Relaxed surfaces of LaCu4Zn2 (Pnma)

Miller indices refer to the conventional cell with roughly a = 8.2 Å, b = 5.2 Å, c = 10.2 Å. A slab's termination, or an adsorbate's site, needn't be the most stable one. Unless it was free, the lattice is the bulk crystal's, which may come from another functional.

A (011) slab (48 Cu, 12 La and 24 Zn atoms), relaxed in r2SCAN+rVV10:
84
Lattice="8.1676 0 0 0 11.4835 0 0 0 28.3661" pbc="T T F"
Zn 1.15 0.303 8.19
La 6.081 1.238 8.208
Zn 2.934 6.045 8.19
La 6.171 6.98 8.208
Cu 4.572 4.019 8.299
Cu 7.68 9.761 8.299
Cu 3.094 1.964 8.454
Cu 0.99 7.706 8.454
Zn 0.642 2.865 8.648
Zn 3.442 8.606 8.648
Cu 0.597 5.317 8.896
Cu 3.487 11.058 8.896
Cu 6.734 3.983 9.523
Cu 5.518 9.725 9.523
Cu 2.62 4.044 9.717
Cu 1.464 9.785 9.717
Zn 4.663 5.386 10.307
Zn 7.588 11.128 10.307
Cu 4.664 2.849 10.51
Cu 7.587 8.591 10.51
Cu 4.937 0.402 10.721
Cu 7.314 6.143 10.721
La 2.023 1.199 11.042
Cu 0.506 3.962 11.036
La 2.061 6.94 11.042
Cu 3.578 9.703 11.036
Zn 6.956 1.89 11.417
Zn 5.296 7.632 11.417
Zn 2.898 3.917 12.394
Zn 1.186 9.658 12.394
Cu 4.615 1.751 12.751
La 6.115 4.604 12.805
Cu 7.636 7.493 12.751
La 6.136 10.346 12.805
Cu 0.779 5.329 13.068
Cu 3.305 11.071 13.068
Cu 0.525 2.888 13.29
Cu 3.559 8.63 13.29
Zn 0.488 0.422 13.496
Zn 3.596 6.164 13.496
Cu 2.595 1.745 14.167
Cu 6.679 1.724 14.199
Cu 1.489 7.487 14.167
Cu 5.573 7.466 14.199
Zn 4.572 3.047 14.87
Zn 7.68 8.789 14.87
Cu 4.608 0.581 15.076
Cu 7.643 6.323 15.076
Cu 7.388 3.882 15.298
Cu 4.863 9.624 15.298
Cu 0.532 1.718 15.615
La 2.052 4.607 15.561
Cu 3.552 7.46 15.615
La 2.032 10.349 15.561
Zn 5.269 5.294 15.972
Zn 6.982 11.036 15.972
Zn 2.872 1.579 16.949
Zn 1.212 7.321 16.949
La 6.107 2.271 17.324
Cu 7.662 5.249 17.33
La 6.145 8.012 17.324
Cu 4.589 10.991 17.33
Cu 0.853 3.068 17.645
Cu 3.23 8.809 17.645
Cu 0.58 0.62 17.856
Cu 3.503 6.362 17.856
Zn 3.505 3.825 18.059
Zn 0.579 9.567 18.059
Cu 5.548 5.167 18.649
Cu 6.704 10.909 18.649
Cu 1.434 5.228 18.843
Cu 2.65 10.969 18.843
Cu 7.571 3.894 19.47
Cu 4.681 9.636 19.47
Zn 4.726 0.605 19.718
Zn 7.525 6.346 19.718
Cu 7.178 1.505 19.912
Cu 5.074 7.247 19.912
Cu 3.596 5.192 20.067
Cu 0.488 10.933 20.067
La 1.997 2.231 20.158
Zn 5.234 3.166 20.176
La 2.087 7.973 20.158
Zn 7.018 8.908 20.176

A (311) slab (80 Cu, 20 La and 40 Zn atoms), relaxed in r2SCAN+rVV10:
140
Lattice="11.4835 0 0 4.6658 15.9719 0 0 0 27.2649" pbc="T T F"
Cu 5.16 13.684 8.109
Cu 7.277 9.757 8.31
Cu 10.971 15.243 8.287
Zn 12.939 11.247 8.538
Zn 2.972 8.744 8.558
Zn 11.249 2.713 8.677
Cu 7.578 1.228 8.846
La 10.368 5.963 8.811
La 4.856 6.072 8.751
Cu 9.592 8.997 8.789
Zn 2.602 1.612 8.899
Cu 6.336 3.413 8.935
Cu 12.049 8.786 8.942
Zn 4.024 11.523 8.903
Cu 8.867 11.527 8.867
Cu 10.979 12.938 8.92
Cu 5.124 1.254 9.034
La 8.077 14.444 8.983
Zn 1.827 4.374 9.108
Cu 7.615 7.555 9.138
La 13.84 14.407 9.067
Zn 0.479 0.056 9.198
Cu 8.834 3.323 9.178
Cu 6.412 11.812 9.222
Zn 5.291 9.201 9.75
Cu 13.294 6.85 9.8
Cu 10.925 10.69 9.91
Cu 4.035 3.235 10.017
Cu 7.557 5.223 10.04
Cu 9.754 1.306 10.086
Cu 5.082 13.622 10.478
Zn 10.766 15.156 10.722
Zn 12.258 12.563 10.985
Cu 3.954 0.91 11.141
Cu 3.911 7.449 11.088
La 8.084 9.894 11.144
Cu 9.759 12.661 11.068
Zn 11.081 8.279 11.219
La 13.898 9.997 11.197
Cu 5.371 4.83 11.287
Cu 2.946 5.132 11.252
Zn 11.909 5.374 11.333
Zn 8.853 6.92 11.262
Cu 6.358 7.174 11.255
Cu 5.184 11.375 11.348
Cu 7.328 12.755 11.321
Cu 6.532 15.5 11.275
La 1.087 2.387 11.444
La 6.964 2.376 11.482
Zn 9.648 4.106 11.494
Cu 15.544 15.599 11.566
Zn 13.105 15.709 11.718
Zn 14.499 13.15 12.126
Cu 8.679 14.596 12.186
Cu 13.245 7.124 12.394
Cu 5.226 9.092 12.41
Cu 10.942 10.856 12.378
Cu 7.461 5.37 12.575
Cu 9.741 1.64 12.702
Zn 3.917 3.115 12.769
Zn 5.329 0.479 13.204
Cu 2.852 0.617 13.364
Cu 1.743 4.78 13.449
Zn 6.518 10.884 13.533
Zn 8.778 12.219 13.518
La 5.759 13.8 13.477
Cu 11.058 3.53 13.605
Cu 12.11 9.027 13.64
Cu 4.039 11.122 13.625
Cu 13.085 11.417 13.551
La 11.532 13.879 13.586
Cu 0.425 0.647 13.66
La 4.617 6.269 13.679
Zn 7.371 7.929 13.747
Cu 3.064 8.732 13.714
Zn 9.631 9.264 13.732
La 10.391 6.349 13.788
Cu 14.407 15.369 13.816
Cu 8.631 3.56 13.901
Zn 6.155 3.697 14.061
Zn 7.566 1.062 14.496
Cu 1.742 2.537 14.563
Cu 8.688 14.779 14.69
Cu 5.207 9.293 14.887
Cu 10.923 11.057 14.855
Cu 14.388 13.024 14.871
Cu 7.47 5.553 15.079
Zn 13.134 6.999 15.139
Zn 3.045 4.439 15.547
Cu 12.089 4.55 15.699
Zn 1.836 0.071 15.771
La 4.519 1.8 15.783
La 10.397 1.79 15.821
Cu 8.822 7.393 15.944
Cu 10.966 8.773 15.917
Zn 15.724 14.775 15.932
Cu 9.617 4.649 15.99
Zn 5.068 11.869 16.046
Cu 9.792 12.974 16.01
Zn 7.296 13.229 16.003
Cu 13.203 15.016 16.013
Cu 10.779 15.318 15.978
Cu 7.529 3.267 16.124
La 13.735 10.152 16.068
La 8.065 10.255 16.121
Cu 6.39 7.488 16.197
Cu 12.239 12.7 16.177
Zn 3.891 7.585 16.28
Zn 5.383 4.993 16.543
Cu 11.067 6.527 16.786
Cu 7.449 0.941 17.248
Cu 1.73 2.871 17.179
Cu 8.592 14.926 17.225
Cu 5.224 9.459 17.355
Zn 10.858 10.947 17.515
Cu 14.339 13.298 17.465
Cu 9.737 8.337 18.043
Cu 2.649 0.854 18.087
Zn 11.004 4.12 18.066
Cu 8.534 12.593 18.127
Cu 6.36 2.923 18.231
La 2.309 5.742 18.198
Zn 14.322 15.775 18.157
Cu 5.147 0.764 18.33
La 8.073 5.705 18.282
Cu 5.171 7.211 18.345
Cu 4.1 11.362 18.323
Zn 8.882 2.565 18.366
Cu 3.906 2.949 18.419
Cu 7.283 8.622 18.398
Zn 12.125 8.626 18.362
Cu 6.557 11.152 18.476
La 11.293 14.076 18.514
La 5.781 14.185 18.454
Zn 11.718 1.464 18.587
Zn 3.21 8.902 18.727
Zn 13.177 11.404 18.707
Cu 5.178 4.906 18.978
Cu 8.873 10.392 18.955
Cu 10.99 6.465 19.156

A (213) slab (80 Cu, 20 La and 40 Zn atoms), relaxed in r2SCAN+rVV10:
140
Lattice="13.0804 0 0 -1.1097 14.0481 0 0 0 27.0345" pbc="T T F"
Cu 7.23 12.843 8.147
Zn 0.072 7.005 8.236
Cu 7.945 8.577 8.174
Zn 2.595 6.336 8.256
Cu 11.578 10.982 8.45
Cu 5.064 5.283 8.504
Zn 2.098 2.313 8.619
La 12.149 1.67 8.718
Cu 7.307 4.394 8.7
Cu 0.668 4.6 8.702
La 5.049 8.822 8.689
Cu 6.65 0.4 8.82
Cu 9.272 0.885 8.796
Cu 9.629 3.372 8.855
La 9.949 6.55 8.92
Zn -0.443 13.09 8.903
Zn 5.199 2.7 8.97
Zn 9.564 12.474 9.03
La 2.624 13.662 8.952
Zn 1.961 8.786 9.091
Cu 5.257 11.87 9.135
Cu 0.829 10.935 9.197
Cu 9.747 9.761 9.33
Cu 7.487 10.754 9.253
Cu 3.087 4.306 9.546
Cu 6.905 6.651 9.517
Zn 12.183 8.84 9.701
Cu 7.593 2.329 9.97
Cu 3.172 10.762 10.054
Cu 4.009 6.538 10.258
Zn 11.682 4.25 10.376
Cu 7.749 8.691 10.578
Cu 1.034 3.189 10.701
Cu 3.342 2.206 10.817
Zn 8.749 4.463 10.784
Cu 9.86 2.177 10.937
Zn 1.186 0.493 11.046
Cu 5.644 1.147 10.963
La 1.1 6.478 11.045
Zn 11.234 0.03 11.08
La 7.151 13.423 11.08
Cu 1.427 12.251 11.174
Cu 4.26 12.686 11.15
Cu 1.198 9.668 11.332
Zn 5.656 10.39 11.318
La 5.793 4.571 11.392
Cu 3.487 8.661 11.424
Zn 8.767 10.842 11.372
La 11.696 11.521 11.357
Cu 10.06 8.625 11.497
Zn 11.223 6.479 11.638
Cu 5.789 7.682 11.58
Cu 12.192 2.132 11.864
Cu 2.928 4.365 12.033
Zn 8.298 6.64 12.041
Cu 3.607 0.127 12.184
Cu 12.322 8.596 12.48
Cu -0.043 4.307 12.634
Zn 7.692 2.093 12.678
Cu 3.759 6.574 12.796
Zn 4.727 2.218 12.984
Cu 10.161 1.009 13.122
Cu 5.881 0.015 13.196
Cu 12.458 0.057 13.235
La 3.155 11.271 13.333
Cu 0.559 13.074 13.324
La 10.211 4.264 13.405
Zn 6.107 11.872 13.441
Cu 10.492 10.039 13.542
Cu 0.369 10.527 13.493
Zn 9.158 12.32 13.47
La 1.759 2.255 13.63
Zn 1.703 8.247 13.564
Zn 4.754 8.694 13.594
Cu 10.302 7.493 13.71
La 7.706 9.296 13.702
Cu -0.487 6.461 13.8
Cu 6.089 6.504 13.838
Cu 1.809 5.51 13.912
Zn 7.244 4.301 14.05
Cu 7.102 13.993 14.239
Cu 12.013 2.212 14.4
Zn 4.279 4.426 14.357
Cu 11.619 11.971 14.555
Cu 8.363 6.391 14.85
Cu 9.043 2.154 15.001
Zn 2.563 13.927 14.994
Cu -0.221 4.387 15.171
Zn 0.748 0.04 15.396
Cu 0.801 11.942 15.538
Cu 5.072 12.884 15.455
La 6.178 1.947 15.643
Cu 7.374 11.906 15.61
La 12.246 9.046 15.678
Zn 2.094 9.724 15.662
Zn 5.205 10.177 15.717
Cu 9.663 10.899 15.702
Cu 6.601 7.881 15.884
Cu 9.434 8.316 15.861
La 10.87 0.041 15.989
Zn 10.784 6.026 15.988
Zn 0.737 6.489 15.955
La 3.71 7.144 15.954
Cu 2.111 4.341 16.097
Cu 6.327 5.372 16.072
Cu 8.628 4.313 16.218
Zn 3.222 2.056 16.251
Cu 10.936 3.33 16.333
Cu 3.112 11.876 16.457
Zn 0.288 2.269 16.658
Cu 6.852 14.029 16.776
Cu 7.689 9.804 16.98
Cu 4.377 4.19 17.064
Zn 11.758 11.727 17.334
Cu 8.883 2.212 17.489
Cu 3.956 13.916 17.517
Cu 1.114 10.806 17.704
Cu 10.032 9.632 17.837
Cu 3.374 9.813 17.781
Cu 5.604 8.696 17.9
Zn 8.9 11.781 17.944
Zn 1.297 8.093 18.005
Zn 6.772 3.819 18.064
La 8.237 6.905 18.083
Zn 11.305 7.477 18.131
La 0.912 14.016 18.114
Cu 2.341 3.147 18.179
Cu 2.699 5.633 18.238
Cu 5.32 6.119 18.215
Cu 11.303 1.919 18.333
Cu 4.664 2.125 18.335
La -0.178 4.849 18.317
La 5.812 11.745 18.346
Zn 9.873 4.205 18.416
Cu 6.906 1.236 18.53
Cu -0.716 9.585 18.585
Zn 9.375 0.183 18.778
Zn 10.789 13.562 18.798
Cu 3.631 7.724 18.888
Cu 2.916 11.99 18.861

A (110) slab (48 Cu, 12 La and 24 Zn atoms), relaxed in r2SCAN+rVV10:
84
Lattice="9.6336 0 0 0 10.2846 0 0 0 28.0939" pbc="T T F"
Zn 8.623 4.083 7.909
Cu 3.955 5.331 8.042
Zn 9.078 6.628 8.407
La 5.108 0.488 8.544
Cu 2.23 7.191 8.507
Cu 4.591 7.688 8.456
Cu 7.058 8.33 8.489
Zn 6.456 5.995 8.626
La 0.281 9.694 8.56
Cu 1.352 4.979 8.919
Cu 7.891 2.031 9.031
Cu 0.677 2.578 9.021
Cu 3.135 3.259 8.983
Zn 5.729 3.61 9.235
Zn 2.438 1.105 9.91
Cu 7.507 10.14 10.089
Zn 2.991 8.88 10.343
Cu 0.859 7.023 10.496
Cu 8.047 7.679 10.592
Cu 5.695 8.305 10.571
La 8.513 4.578 10.804
La 3.825 5.803 10.762
Cu 6.58 1.91 11.078
Cu 4.2 2.562 11.092
Cu 1.773 3.25 11.113
Zn 9.297 1.45 11.236
Cu 4.805 0.155 11.393
Zn 0.266 9.196 11.539
Zn 5.885 4.056 12.194
Cu 1.34 5.319 12.327
Zn 6.489 6.599 12.593
Cu 1.934 7.723 12.636
Cu 9.176 7.103 12.735
Cu 4.361 8.361 12.664
La 2.383 0.613 12.948
La 7.234 9.668 12.928
Cu 7.702 2.572 13.233
Cu 0.46 3.199 13.22
Cu 5.246 1.924 13.252
Zn 3.139 3.705 13.385
Cu 8.3 4.982 13.646
Zn 3.724 6.231 13.76
Zn 9.372 1.089 14.334
Cu 4.796 10.124 14.448
Zn 0.323 8.847 14.709
Cu 7.85 7.066 14.842
Cu 5.394 7.714 14.861
Cu 3.002 8.341 14.874
La 1.079 5.755 15.145
La 5.862 4.525 15.166
Cu 3.92 1.961 15.359
Cu 8.735 3.219 15.43
Zn 6.607 1.456 15.501
Cu 1.528 2.581 15.458
Cu 2.123 0.177 15.767
Zn 7.211 9.198 15.9
Zn 3.196 4.054 16.555
Cu 8.291 5.297 16.701
Zn 3.799 6.592 16.858
Cu 6.516 7.052 17.016
Cu 8.896 7.704 17.002
Cu 1.689 8.392 16.981
La 9.271 0.661 17.331
La 4.583 9.72 17.289
Cu 5.049 2.537 17.502
Cu 7.401 3.163 17.523
Cu 2.603 1.881 17.598
Zn 0.471 3.738 17.751
Cu 5.589 4.997 18.005
Zn 1.024 6.247 18.184
Zn 7.367 8.753 18.858
Cu 5.205 7.173 19.063
Cu 2.785 7.72 19.072
Cu 0.327 8.401 19.111
Cu 2.11 10.121 19.175
Zn 6.64 0.853 19.468
La 3.181 4.552 19.534
La 7.988 5.63 19.549
Cu 1.232 2.049 19.587
Cu 8.504 2.546 19.638
Cu 6.038 3.188 19.605
Zn 4.018 1.485 19.687
Cu 9.141 0.189 20.052
Zn 4.473 9.225 20.185

A (103) slab (64 Cu, 16 La and 32 Zn atoms), relaxed in r2SCAN+rVV10:
112
Lattice="5.1085 0 0 0 26.5737 0 0 0 28.2858" pbc="T T F"
Cu 0.042 22.346 8.007
Cu 2.512 22.346 8.007
La 3.831 19.316 8.179
Cu 1.277 24.442 8.257
Cu 2.624 26.515 8.489
Cu 5.039 26.515 8.489
Zn 3.831 16.203 8.657
Zn 3.831 2.213 8.938
Cu 1.277 20.407 8.925
Zn 1.277 3.97 8.973
Zn 3.831 24.281 9.06
La 3.831 5.62 9.208
Cu 1.277 7.009 9.296
Cu 3.831 13.761 9.398
Cu 1.277 1.638 9.6
Cu 3.831 8.637 9.578
La 1.277 9.892 9.599
Zn 3.831 11.408 9.685
Zn 1.277 17.834 9.659
Cu 3.831 21.639 9.871
Zn 1.277 13.277 10.128
Zn 1.277 25.691 10.346
Cu 0.051 15.537 10.544
Cu 2.503 15.537 10.544
Cu 3.831 17.634 10.732
La 1.277 22.672 10.827
Cu 2.58 3.271 11.006
Cu 5.082 3.271 11.006
Cu 0.029 19.783 10.972
Cu 2.525 19.783 10.972
Cu 1.277 5.391 11.189
La 3.831 0.304 11.348
Cu 2.593 7.502 11.39
Cu 5.069 7.502 11.39
Zn 3.831 23.905 11.799
Zn 3.831 9.843 11.875
Cu 1.277 1.386 12.102
Zn 1.277 11.523 12.166
Zn 3.831 5.239 12.338
La 3.831 13.119 12.279
Cu 1.277 14.534 12.417
Cu 3.831 21.398 12.362
Cu 1.277 9.151 12.746
Cu 3.831 16.025 12.668
La 1.277 17.424 12.788
Zn 3.831 19.017 12.931
Zn 1.277 25.336 12.865
Cu 3.831 2.665 13.042
Zn 1.277 6.665 13.324
Zn 1.277 20.705 13.307
Cu 0.032 23.06 13.743
Cu 2.522 23.06 13.743
La 1.277 3.682 13.911
Cu 3.831 25.164 13.974
Cu 2.592 10.749 14.132
Cu 5.07 10.749 14.132
Cu 0.038 0.762 14.154
Cu 2.516 0.762 14.154
Cu 1.277 12.921 14.312
La 3.831 7.83 14.374
Cu 2.587 15.026 14.542
Cu 5.076 15.026 14.542
Zn 3.831 4.847 14.962
Zn 3.831 17.381 14.979
Cu 1.277 8.846 15.244
Zn 3.831 12.749 15.421
Zn 1.277 19.069 15.354
Cu 3.831 2.36 15.54
La 3.831 20.661 15.498
Cu 1.277 22.06 15.618
Zn 1.277 6.272 15.948
Cu 1.277 16.688 15.924
Cu 3.831 23.551 15.869
La 1.277 24.966 16.007
Zn 3.831 26.562 16.12
Cu 3.831 10.126 16.184
Zn 1.277 1.668 16.411
Zn 1.277 14.18 16.487
Cu 0.039 4.01 16.896
Cu 2.515 4.01 16.896
La 1.277 11.207 16.937
Cu 3.831 6.121 17.096
Cu 0.026 8.24 17.28
Cu 2.528 8.24 17.28
Cu 2.583 18.302 17.313
Cu 5.08 18.302 17.313
La 3.831 15.413 17.459
Cu 1.277 20.451 17.553
Cu 2.605 22.549 17.742
Cu 5.057 22.549 17.742
Zn 3.831 12.394 17.94
Zn 3.831 24.808 18.158
Cu 1.277 16.446 18.415
Zn 1.277 0.103 18.6
Zn 3.831 20.251 18.627
La 3.831 1.619 18.687
Cu 1.277 2.874 18.708
Cu 3.831 9.873 18.686
Cu 1.277 24.324 18.888
Cu 3.831 4.502 18.99
La 1.277 5.891 19.078
Zn 1.277 13.804 19.226
Zn 3.831 7.542 19.313
Zn 1.277 9.298 19.348
Cu 3.831 17.679 19.361
Zn 1.277 21.882 19.629
Cu 0.069 11.57 19.797
Cu 2.485 11.57 19.797
Cu 3.831 13.644 20.029
La 1.277 18.77 20.107
Cu 2.596 15.739 20.278
Cu 5.066 15.739 20.278

A (101) slab (32 Cu, 8 La and 16 Zn atoms), relaxed in r2SCAN+rVV10 with the first 19 atoms held:
56
Lattice="5.1085 0 0 0 13.1333 0 0 0 28.3055" pbc="T T F"
Cu 1.277 12.737 12.546
Cu 3.831 3.152 12.6
Cu 3.831 9.46 12.806
Cu 0.029 7.249 12.879
Cu 2.525 7.249 12.879
La 1.277 4.301 13.326
Zn 3.831 12.034 13.454
Cu 2.583 1.355 13.727
Cu 5.08 1.355 13.727
La 1.277 9.906 14.09
Zn 3.831 5.618 14.216
Cu 3.831 8.003 14.852
Zn 1.277 12.817 15.013
Zn 3.831 3.2 15.254
Zn 1.277 6.959 15.332
Zn 3.831 10.475 15.573
Cu 1.277 2.156 15.734
Zn 1.277 4.541 16.37
La 3.831 0.253 16.497
Zn 3.831 0.383 7.994
Zn 1.277 7.451 8.613
Cu 3.831 2.701 8.676
Zn 1.277 1.952 9.135
Zn 3.831 5.334 9.074
Zn 3.831 11.205 9.084
Cu 1.277 9.998 9.304
Zn 1.277 12.458 9.575
La 3.831 8.235 10.162
Cu 0.031 3.755 10.462
Cu 2.524 3.755 10.462
Zn 1.277 6.074 10.802
La 3.831 0.729 10.907
Cu 0.01 10.957 11.295
Cu 2.544 10.957 11.295
Cu 1.277 8.766 11.436
Cu 1.277 1.984 11.675
Cu 3.831 5.474 11.651
Cu 0.034 8.832 16.884
Cu 2.52 8.832 16.884
Zn 1.277 11.265 17.091
La 3.831 5.916 17.223
Cu 2.586 2.903 17.682
Cu 5.077 2.903 17.682
Cu 1.277 0.757 17.864
Cu 1.277 7.112 18.111
Cu 3.831 10.521 18.129
Cu 1.277 4.672 18.906
Cu 3.831 8.177 19.008
Cu 3.831 1.398 19.232
Cu 2.581 12.368 19.19
Cu 5.081 12.368 19.19
Zn 3.831 4 19.696
La 1.277 9.577 19.675
Cu 2.608 6.31 20.02
Cu 5.055 6.31 20.02
La 1.277 2.138 20.365

A (111) slab (48 Cu, 12 La and 24 Zn atoms), relaxed in r2SCAN+rVV10:
84
Lattice="9.6336 0 0 2.709 11.1594 0 0 0 27.1554" pbc="T T F"
La 7.723 4.031 7.995
La 9.183 9.593 8.053
Cu 6.377 10.862 8.32
Zn 1.931 7.493 8.369
Cu 1.16 0.362 8.47
Cu 8.394 0.892 8.672
Zn 5.714 1.354 8.752
Cu 0.667 2.744 8.824
Cu 10.53 5.296 8.808
Cu 3.373 5.63 8.999
Cu 6.575 8.461 9.015
Zn 3.084 1.89 9.063
Zn 4.93 3.769 9.2
Cu 5.823 6.144 9.197
Zn 8.413 6.636 9.58
Cu 4.116 7.873 9.72
Zn 11.971 9.733 9.667
Cu 4.976 10.109 10.157
Cu 7.485 2.4 10.35
Cu 7.335 10.524 10.442
Zn 2.34 3.825 10.552
Cu 9.306 4.185 10.582
Cu 9.761 11.143 10.568
Cu 6.879 4.734 10.901
Zn 9.088 8.743 10.901
La 0.458 1.195 11.232
Cu 4.482 5.337 11.173
La 1.694 6.822 11.306
La 4.974 2.164 11.843
La 6.392 7.826 11.85
Cu 3.631 9.129 11.963
Cu 10.85 9.787 12.283
Zn 8.643 5.784 12.363
Cu 7.977 3.39 12.623
Cu 8.433 10.329 12.66
Zn 5.713 10.791 12.708
Cu 7.56 0.998 12.8
Cu 10.425 3.951 12.836
Cu 3.159 4.497 13.086
Cu 4.017 6.795 13.116
Zn 2.387 2.126 13.395
Zn 5.827 4.873 13.434
Zn 9.224 7.967 13.721
Zn 3.031 10.714 13.761
Cu 11.035 6.045 14.039
Cu 2.259 8.344 14.07
Cu 4.626 8.889 14.319
Cu 4.782 0.683 14.356
Zn 9.338 2.05 14.447
Cu 6.618 2.511 14.496
Cu 7.074 9.45 14.532
Zn 6.409 7.057 14.792
Cu 4.201 3.053 14.872
Cu 1.787 3.711 15.192
La 8.66 5.014 15.306
La 10.078 10.676 15.313
La 3.724 6.018 15.849
La 2.251 0.486 15.923
Cu 10.57 7.503 15.982
Zn 5.963 4.097 16.255
Cu 8.173 8.106 16.255
Cu 5.291 1.697 16.587
Cu 5.746 8.655 16.574
Zn 3.077 9.016 16.603
Cu 7.716 2.316 16.714
Cu 7.567 10.44 16.805
Cu 10.075 2.731 16.998
Cu 1.302 4.967 17.435
Zn 3.08 3.107 17.489
Zn 6.638 6.205 17.575
Cu 9.228 6.697 17.958
Zn 10.122 9.071 17.956
Cu 8.477 4.38 18.14
Zn 11.968 10.951 18.092
Cu 2.045 7.21 18.157
Cu 4.521 7.544 18.348
Cu 4.751 10.096 18.331
Zn 6.628 0.327 18.403
Cu 3.949 0.789 18.483
Cu 1.549 1.319 18.685
Cu 8.675 1.978 18.835
Zn 3.487 5.347 18.786
La 5.869 3.248 19.103
La 7.329 8.81 19.16

A (013) slab (64 Cu, 16 La and 32 Zn atoms), relaxed in r2SCAN+rVV10 with the first 40 atoms held:
112
Lattice="8.1676 0 0 0 18.4566 0 0 0 26.6681" pbc="T T F"
La 6.143 2.839 11.359
Cu 4.625 7.421 11.363
La 6.108 12.068 11.359
Cu 7.626 16.649 11.363
Zn 6.968 6.109 11.648
Zn 5.283 15.337 11.648
Cu 3.307 3.274 12.006
Cu 0.776 12.502 12.006
Zn 7.659 0.452 12.386
Cu 0.541 8.122 12.407
Zn 4.592 9.681 12.386
Cu 3.542 17.35 12.407
Zn 0.509 3.79 12.775
Cu 4.625 5.348 12.754
Zn 3.575 13.018 12.775
Cu 7.626 14.576 12.754
Cu 4.86 0.968 13.155
Cu 7.391 10.197 13.155
Zn 2.885 7.361 13.513
Zn 1.199 16.589 13.513
La 2.024 1.403 13.802
Cu 0.541 6.049 13.798
La 2.059 10.631 13.802
Cu 3.542 15.277 13.798
Cu 2.611 4.619 14.01
Cu 6.695 4.61 13.997
Cu 1.473 13.847 14.01
Cu 5.557 13.838 13.997
Cu 4.625 3.179 14.209
La 6.108 7.826 14.206
Cu 7.626 12.407 14.209
La 6.143 17.054 14.206
Zn 6.968 1.867 14.494
Zn 5.283 11.096 14.494
Cu 0.776 8.26 14.853
Cu 3.307 17.488 14.853
Zn 4.592 5.439 15.232
Zn 7.659 14.667 15.232
Cu 0.541 3.88 15.254
Cu 3.542 13.108 15.254
La 2.03 0.82 8.222
Zn 1.168 6.316 8.155
La 2.054 10.048 8.222
Zn 2.916 15.544 8.155
Cu 3.374 5.147 8.36
Cu 0.71 14.376 8.36
Cu 5.442 3.645 8.464
La 5.981 7.256 8.511
Cu 6.809 12.874 8.464
La 6.27 16.484 8.511
Cu 1.338 3.777 8.591
Cu 2.746 13.005 8.591
Cu 7.509 2.341 8.726
Cu 4.743 11.569 8.726
Zn 5.24 1.09 9.012
Zn 7.011 10.318 9.012
Cu 3.174 7.495 9.116
Cu 0.91 16.723 9.116
Zn 7.476 4.782 9.297
Zn 4.776 14.01 9.297
Cu 3.452 3.032 9.576
Cu 0.632 12.261 9.576
Cu 7.64 0.235 9.848
Zn 0.45 8.084 9.85
Cu 4.612 9.464 9.848
Zn 3.634 17.312 9.85
Cu 4.902 5.224 10.273
Cu 7.349 14.453 10.273
Zn 1.166 2.299 10.771
Zn 2.918 11.527 10.771
Cu 3.505 1.034 11.02
La 1.996 5.658 11.036
Cu 0.579 10.263 11.02
La 2.087 14.886 11.036
Cu 2.602 8.848 11.138
Cu 1.482 18.076 11.138
Cu 6.681 8.816 11.177
Cu 5.57 18.045 11.177
Cu 4.614 1.113 15.613
Zn 3.59 8.711 15.593
Cu 7.638 10.341 15.613
Zn 0.494 17.939 15.593
Cu 7.346 5.914 15.961
Cu 4.905 15.142 15.961
Zn 2.82 3.171 16.244
Zn 1.263 12.4 16.244
Cu 0.502 1.789 16.483
Cu 3.581 11.017 16.483
Cu 2.594 0.287 16.816
La 2.05 6.329 16.788
Cu 1.49 9.515 16.816
La 2.034 15.558 16.788
Cu 6.622 0.437 16.977
Cu 7.597 8.12 16.961
Cu 5.63 9.665 16.977
Cu 4.654 17.348 16.961
La 5.949 3.535 17.076
La 6.302 12.763 17.076
Zn 5.288 7.097 17.24
Zn 6.964 16.326 17.24
Cu 0.651 3.893 17.774
Cu 3.433 13.121 17.774
Cu 3.547 8.91 17.994
Cu 0.537 18.138 17.994
Zn 4.498 0.972 18.219
Zn 7.753 10.2 18.219
Cu 7.511 5.963 18.273
Cu 4.74 15.191 18.273
Zn 2.122 2.007 18.472
Zn 1.962 11.236 18.472
Cu 7.74 1.813 18.736
Cu 4.511 11.041 18.736
